Relaxed structures: amorphous Zn60In20Sn20 oxide

A learned potential made each cell by melting and quenching, and DFT then relaxed it at 0 K.

A cell of the glass, with its volume free (In8O56Sn9Zn26), relaxed in r2SCAN+rVV10:
99
Lattice="10.6918 0 0 0 10.6918 0 0 0 10.6918" pbc="T T T"
O 5.118 1.766 0.113
Zn 6.924 5.54 0.08
O 2.195 8.042 0.266
In 9.333 3.774 0.391
Zn 6.961 8.865 0.632
Zn 4.552 10.64 0.807
O 8.169 10.63 1
O 0.064 2.449 1.223
Sn 1.6 9.766 1.243
O 1.467 4.958 1.266
O 10.195 7.326 1.267
O 5.897 4.605 1.435
Zn 4.778 3.071 1.607
Zn 1.42 6.796 1.606
O 7.158 6.986 1.579
Zn 9.74 0.905 1.843
O 4.182 7.046 1.943
O 5.848 9.663 2.025
O 9.09 4.679 2.326
O 3.008 2.535 2.438
O 3.314 10.194 2.387
Sn 1.252 3.452 2.558
Sn 7.009 0.375 2.733
Sn 8.901 6.676 2.655
O 0.447 10.578 2.72
Sn 5.754 6.075 2.847
O 5.52 1.735 2.97
O 1.638 8.177 2.965
O 8.495 1.526 3.229
O 8.552 8.804 3.196
Sn 3.651 8.427 3.426
Zn 8.783 3.382 3.729
Zn 10.473 8.965 3.805
In 3.538 1.041 3.929
O 10.637 2.781 3.976
O 5.114 4.649 4.084
O 5.467 7.83 4.149
O 1.716 4.655 4.208
O 7.476 6.345 4.173
O 10.128 6.966 4.249
Zn 0.3 0.967 4.492
Zn 5.893 2.933 4.51
Zn 1.301 6.549 4.585
Sn 7.271 8.463 4.666
O 6.746 10.405 4.691
O 3.265 6.856 4.798
Zn 3.517 4.867 5.053
O 3.422 9.663 5.062
O 1.996 1.668 5.279
O 7.58 3.521 5.254
O 10.592 10.091 5.494
O 4.735 1.751 5.567
Zn 0.933 3.457 5.602
Zn 7.22 5.316 5.91
Zn 1.703 9.531 6.056
O 1.103 7.554 6.233
Zn 9.853 7.31 6.423
O 8.141 8.603 6.443
In 5.879 0.279 6.507
In 4.113 7.684 6.497
Zn 8.342 2.648 6.802
O 10.105 3.452 6.824
O 3.225 4.152 6.796
O 5.735 6.28 6.759
Zn 3.243 2.168 6.856
O 8.529 6.078 7.207
Zn 9.463 9.99 7.159
O 5.48 9.045 7.307
O 7.476 1.133 7.604
O 2.422 9.462 7.905
In 6.994 7.51 8.087
Zn 0.244 2.31 8.175
O 6.361 3.75 8.229
In 4.645 4.966 8.198
Zn 1.545 7.625 8.151
O 10.249 8.458 8.162
O 4.798 1.068 8.263
O 2.049 1.711 8.321
Zn 9.639 5.047 8.369
O 3.364 6.799 8.387
O 10.097 0.585 8.454
Zn 4.131 9.938 8.68
Zn 1.238 10.582 9.036
Sn 6.386 2.053 9.202
O 0.515 6.364 9.26
O 10.683 3.735 9.438
O 5.734 6.409 9.549
O 7.984 8.439 9.725
Zn 3.295 1.988 9.802
O 3.55 3.982 9.818
In 1.707 4.786 9.869
Zn 9.025 0.409 10.025
Sn 9.884 7.799 10.03
O 8.715 5.57 10.125
O 8.129 2.269 10.184
O 5.082 9.241 10.202
In 4.12 7.419 10.435
O 2.589 0.259 10.603
O 0.033 9.704 10.603

A cell of the glass, with its volume free (In10O57Sn8Zn26), relaxed in r2SCAN+rVV10:
101
Lattice="10.7771 0 0 0 10.7771 0 0 0 10.7771" pbc="T T T"
O 9.861 9.382 0.117
O 2.542 5.669 0.171
Zn 8.039 5.074 0.394
Zn 5.382 3.238 0.639
O 7.233 3.294 0.594
O 7.021 10.115 0.57
Zn 10.501 2.126 0.781
O 8.173 6.972 0.776
Zn 2.34 10.701 0.79
O 9.684 4.289 1.019
Sn 2.159 7.521 1.006
Zn 5.346 0.144 1.059
Zn 4.417 5.696 1.079
Zn 8.733 10.432 1.378
O 0.472 6.521 1.522
In 6.432 8.14 1.479
Zn 2.842 2.77 1.625
O 1.075 3.347 1.606
O 4.022 7.423 1.734
O 1.83 9.231 1.929
O 4.26 4.057 2.102
O 9.253 1.275 2.238
O 3.068 0.991 2.327
O 5.828 1.541 2.318
Zn 7.627 2.404 2.336
In 9.692 7.683 2.365
Sn 10.712 4.556 2.775
O 8.095 8.975 2.759
O 5.258 9.613 2.855
O 6.056 6.411 3.035
O 9.425 5.919 3.498
Sn 4.498 0.666 3.666
Zn 4.495 7.624 3.655
O 7.304 3.805 3.833
In 5.25 4.27 3.843
O 0.225 8.204 3.93
Zn 1.924 9.198 3.86
Zn 9.882 1.09 4.045
Zn 7.62 5.909 4.015
O 10.186 3.1 4.136
O 1.406 5.018 4.084
Zn 6.933 9.485 4.265
O 4.733 2.367 4.795
O 2.917 7.577 4.8
Zn 1.152 6.713 4.897
O 3.024 10.434 4.961
O 5.731 0.027 5.259
O 8.289 1.361 5.327
O 5.5 8.161 5.339
O 10.709 10.627 5.277
Zn 0.842 3.764 5.39
In 8.57 3.496 5.528
Zn 10.062 8.702 5.541
O 4.47 4.887 5.644
O 8.172 8.97 5.762
Zn 6.392 1.696 5.918
O 7.837 5.943 6.014
Zn 3.567 3.154 6.163
O 1.813 2.487 6.364
Zn 3.776 6.602 6.429
Sn 4.392 9.659 6.353
Zn 9.041 0.179 6.649
In 1.491 0.377 6.612
O 0.137 7.205 6.594
O 10.15 4.156 6.761
Sn 6.926 7.693 6.76
O 7.094 3.104 7.068
Zn 5.865 4.572 7.116
O 3.539 0.459 7.473
O 3.323 8.424 7.513
O 5.549 6.401 7.603
O 10.589 1.206 7.711
In 9.39 5.887 7.663
O 5.899 9.302 7.678
O 2.465 5.946 7.785
Zn 0.447 2.956 7.953
O 4.343 3.232 7.974
O 0.772 9.596 8.036
Sn 1.431 7.67 8.189
O 8.739 10.16 8.366
O 8.015 7.389 8.482
O 6.241 1.224 9.115
Sn 4.25 1.452 9.057
In 3.304 4.622 9.23
O 8.261 4.751 9.165
In 7.758 2.719 9.285
O 1.357 3.741 9.328
O 10.679 6.655 9.293
In 6.945 9.947 9.321
Zn 6.379 6.397 9.408
Zn 4.11 8.746 9.406
Sn 10.408 10.768 9.396
Zn 9.186 7.814 10.025
O 2.277 8.298 9.969
O 9.238 1.557 10.136
O 5.236 5.055 10.225
O 5.754 8.096 10.213
O 4.075 10.608 10.359
O 1.003 0.837 10.597
O 3.742 2.664 10.561
In 0.499 5.031 10.626

A cell of the glass, with its volume free (In8O56Sn9Zn26), relaxed in r2SCAN+rVV10:
99
Lattice="10.7008 0 0 0 10.7008 0 0 0 10.7008" pbc="T T T"
O 8.946 1.711 0.163
O 0.369 10.033 0.202
O 6.301 4.581 0.489
Sn 4.538 5.481 0.537
In 2.67 2.735 0.638
O 2.881 8.372 0.646
O 8.988 4.303 1.044
O 6.452 1.741 1.133
Sn 10.482 2.74 1.151
In 2.361 10.38 1.202
O 0.017 7.016 1.281
Zn 7.453 5.974 1.398
O 8.175 9.596 1.386
Zn 10.156 8.991 1.591
O 5.657 6.811 1.737
Zn 8.064 0.777 1.895
O 1.405 1.519 1.92
O 0.976 4.181 1.897
O 4.013 3.265 2.126
O 3.32 5.716 2.121
In 1.989 7.365 2.22
O 4.181 0.011 2.569
Zn 10.282 5.565 2.563
O 9.601 2.012 2.787
O 1.659 9.365 2.902
In 5.161 1.775 2.958
O 8.285 6.772 2.962
Zn 2.636 4.144 3.22
Zn 7.94 8.708 3.173
Zn 8.191 3.327 3.392
O 9.843 9.013 3.547
O 7.155 1.714 3.58
Sn 5.03 6.314 3.56
Zn 0.702 1.803 3.784
O 6.566 4.679 3.92
O 3.56 7.638 3.908
O 1.049 6.191 4.058
O 9.37 4.651 4.152
In 3.386 9.719 4.232
O 6.922 9.72 4.429
Zn 0.51 10.115 4.425
O 1.695 3.267 4.7
O 2.224 0.694 4.829
Zn 10.69 7.713 4.808
O 4.1 5.133 4.906
Sn 8.048 6.078 4.87
O 4.604 2.459 5.016
O 6.264 7.149 4.958
Zn 0.347 4.551 5.135
In 7.949 0.731 5.215
O 10.039 0.85 5.191
Zn 2.633 6.493 5.278
O 1.421 8.791 5.593
Sn 5.773 3.972 5.748
O 9.214 7.317 5.94
Sn 2.871 2.148 6.078
Sn 6.258 8.844 6.138
O 4.334 9.304 6.136
O 7.142 2.478 6.333
O 7.429 5.086 6.497
O 10.458 4.471 6.927
Zn 10.486 0.58 7.013
Zn 2.66 8.633 7.015
O 7.256 10.421 6.965
O 2.37 6.634 7.177
Zn 8.572 3.565 7.32
O 1.521 1.362 7.507
O 4.214 1.431 7.543
O 2.553 3.702 7.468
Zn 6.182 1.153 7.573
O 5.19 4.557 7.639
Zn 0.562 6.119 7.724
O 7.024 7.814 7.693
Zn 8.947 8.351 7.692
O 9.709 2.119 8.118
Zn 3.447 5.414 8.201
Sn 0.726 3.218 8.33
O 9.992 9.926 8.256
In 6.708 5.94 8.565
Zn 2.885 0.466 8.665
Zn 4.51 3.02 8.728
O 10.297 7.379 8.801
O 2.587 9.274 8.784
O 8.129 4.412 9.099
O 6.186 2.09 9.272
O 0.68 4.935 9.405
Zn 0.732 8.879 9.358
O 4.71 6.556 9.51
Zn 9.958 0.569 9.677
Zn 4.11 8.466 9.892
O 5.683 9.56 9.986
O 3.562 4.149 10.053
O 0.897 2.308 10.162
In 9.782 5.938 10.286
O 7.835 6.902 10.352
O 3.468 0.944 10.492
Sn 7.443 3.083 10.517
Zn 5.444 0.623 10.601
Zn 7.164 8.68 10.697

A cell of the glass, with its volume free (In10O57Sn8Zn26), relaxed in r2SCAN+rVV10:
101
Lattice="10.7825 0 0 0 10.7825 0 0 0 10.7825" pbc="T T T"
O 1.594 1.768 0.033
In 7.53 2.9 0.021
Sn 4.937 5.287 0.042
O 3.539 6.752 0.206
In 3.759 2.289 0.313
Zn 10.201 5.948 0.676
O 0.893 7.386 0.744
O 6.01 9.069 0.746
O 10.282 10.089 0.8
O 7.482 1.001 0.925
Zn 1.322 10.734 0.856
Zn 4.166 9.767 0.998
O 5.438 3.543 1.123
O 8.414 4.232 1.282
O 8.738 7.251 1.334
Zn 0.977 3.007 1.402
Zn 9.168 0.589 1.821
O 4.434 0.778 1.84
O 0.196 4.677 1.919
O 5.692 6.073 1.86
Zn 2.461 6.95 1.887
Zn 10.233 8.46 1.945
O 2.835 3.072 2.185
Zn 7.63 5.911 2.223
Zn 5.507 7.99 2.327
Zn 6.268 1.234 2.535
O 10.383 2.016 2.515
O 3.569 8.518 2.475
O 1.673 0.155 2.806
In 4.677 4.319 3.01
Sn 9.267 3.651 3.073
O 3.013 5.748 3.339
Sn 3.2 1.46 3.366
O 7.792 2.236 3.43
O 0.69 7.886 3.42
O 9.486 10.247 3.414
Zn 1.302 5.017 3.591
O 8.057 5.033 3.866
In 2.266 9.203 3.964
O 4.828 2.5 4.1
O 5.947 8.339 4.191
O 8.692 7.656 4.281
O 6.273 0.174 4.424
In 0.036 0.875 4.371
In 7.83 9.579 4.439
O 10.675 4.206 4.476
Zn 4.365 6.824 4.554
O 5.429 5.284 4.676
O 1.845 2.055 4.831
O 3.518 10.76 4.77
Zn 6.662 2.097 4.974
Sn 10.444 7.997 5.164
O 3.487 8.24 5.5
O 0.637 9.765 5.517
In 7.995 6.059 5.636
Sn 5.066 9.673 5.574
O 9.966 1.848 6.046
O 0.834 6.753 6.149
Zn 10.702 3.64 6.279
Zn 5.052 4.475 6.349
In 3.033 1.463 6.407
O 8.374 10.366 6.355
O 7.083 2.456 6.796
O 9.128 7.696 6.813
Zn 2.526 7.174 6.946
O 6.103 8.565 6.928
O 9.332 4.896 7.013
O 4.756 0.267 7.09
O 6.613 5.582 7.096
O 3.822 5.731 7.249
O 4.201 2.972 7.253
Zn 0.661 9.989 7.447
Sn 8.709 1.238 7.507
Zn 7.86 9.016 7.628
O 2.111 0.424 7.914
O 1.063 3.355 7.984
In 10.426 6.61 8.034
In 5.284 7.038 8.03
Zn 7.708 4.273 8.069
Sn 5.636 1.838 8.209
Zn 2.672 4.514 8.378
O 3.5 8.299 8.433
O 10.227 0.366 8.558
O 7.175 0.647 8.77
O 1.595 6.155 8.754
O 0.478 8.559 8.791
Zn 3.604 10.251 8.814
Zn 0.96 1.617 8.981
O 8.891 2.768 9.033
Zn 10.35 4.014 9.021
O 6.246 3.516 9.288
O 8.1 8.944 9.527
O 4.6 0.953 9.729
O 9.609 5.614 9.682
O 6.209 6.415 9.795
Zn 9.894 9.597 9.789
Sn 2.099 7.75 9.908
O 3.516 4.09 10.059
Zn 6.919 10.39 10.396
O 2.618 9.669 10.603
Zn 7.401 7.629 10.757

A cell of the glass, with its volume free (In8O56Sn9Zn26), relaxed in r2SCAN+rVV10:
99
Lattice="10.629 0 0 0 10.629 0 0 0 10.629" pbc="T T T"
In 0.612 10.04 0.038
O 8.64 4.137 0.11
Zn 2.11 7.531 0.214
Zn 8.06 9.816 0.156
O 9.486 0.62 0.279
Sn 10.403 5.186 0.386
O 0.482 3.278 0.587
O 3.952 7.829 0.621
Sn 4.669 9.704 0.695
O 5.96 0.653 1.022
O 1.632 5.81 0.956
O 2.835 10.496 1.096
O 6.434 6.363 1.345
Zn 2.162 3.689 1.393
Zn 5.017 2.243 1.472
Zn 9.838 1.932 1.615
Zn 7.689 4.936 1.578
O 0.803 8.589 1.578
Zn 4.927 5.046 1.765
O 9.45 5.952 1.966
O 8.201 9.136 2.078
O 3.748 3.348 2.28
O 6.478 3.621 2.323
Zn 6.847 7.689 2.618
O 0.598 1.122 2.72
In 9.784 7.99 2.817
O 5.407 9.083 2.755
In 1.895 9.981 2.896
O 8.421 1.494 2.999
In 2.222 6.271 3.025
In 6.915 10.542 3.093
O 1.314 4.257 3.194
O 4.193 5.931 3.366
Zn 10.234 5.077 3.701
O 2.677 8.221 3.935
In 1.727 2.377 4.029
Sn 7.239 2.802 4.041
O 5.74 1.369 4.128
O 0.46 6.76 4.068
Zn 4.411 4.24 4.223
O 8.072 7.146 4.153
O 2.748 0.538 4.345
Zn 9.792 0.523 4.252
O 8.915 3.952 4.331
O 0.106 9.389 4.26
Zn 4.606 8.18 4.379
O 8.067 10.137 4.953
O 3.441 2.932 5.15
O 6.168 4.143 5.12
O 0.172 1.807 5.433
Zn 7.184 5.843 5.416
Sn 1.269 8.147 5.463
Sn 4.224 0.93 5.633
Zn 8.622 8.286 5.637
O 5.552 6.956 5.68
O 4.674 9.606 5.833
O 7.993 2.121 5.959
Sn 9.604 3.333 6.201
O 0.715 4.326 6.18
O 2.311 6.752 6.537
O 10.26 7.623 6.671
Sn 7.704 0.267 6.827
O 8.414 4.968 6.828
Zn 1.029 0.692 6.863
Zn 5.918 3.371 6.911
Zn 2.535 3.489 6.852
Zn 4.166 6.2 6.852
O 1.749 9.503 6.869
O 5.731 1.29 7.006
Zn 5.67 8.452 7.019
O 2.847 1.489 7.2
O 7.534 8.82 7.227
O 9.732 0.1 7.36
O 4.277 4.369 7.352
In 0.738 5.859 7.589
Zn 10.6 9.01 8.075
Zn 3.148 8.962 8.23
O 9.628 3.018 8.29
O 4.544 7.528 8.366
O 6.632 3.33 8.715
O 1.884 4.325 8.704
Sn 8.17 4.573 8.812
O 7.544 0.448 8.879
Zn 8.15 7.896 8.862
Zn 9.371 1.176 9.045
O 7.126 6.311 9.067
O 1.045 0.965 9.23
Zn 2.961 1.073 9.19
In 5.792 1.399 9.247
Zn 3.846 4.119 9.229
O 9.986 5.837 9.17
Zn 0.774 2.889 9.266
O 4.311 10.3 9.313
O 1.571 8.586 9.363
O 9.504 8.836 9.744
O 4.142 2.376 10.096
Sn 5.493 6.945 10.15
O 6.371 8.777 10.444
O 4.517 5.26 10.528
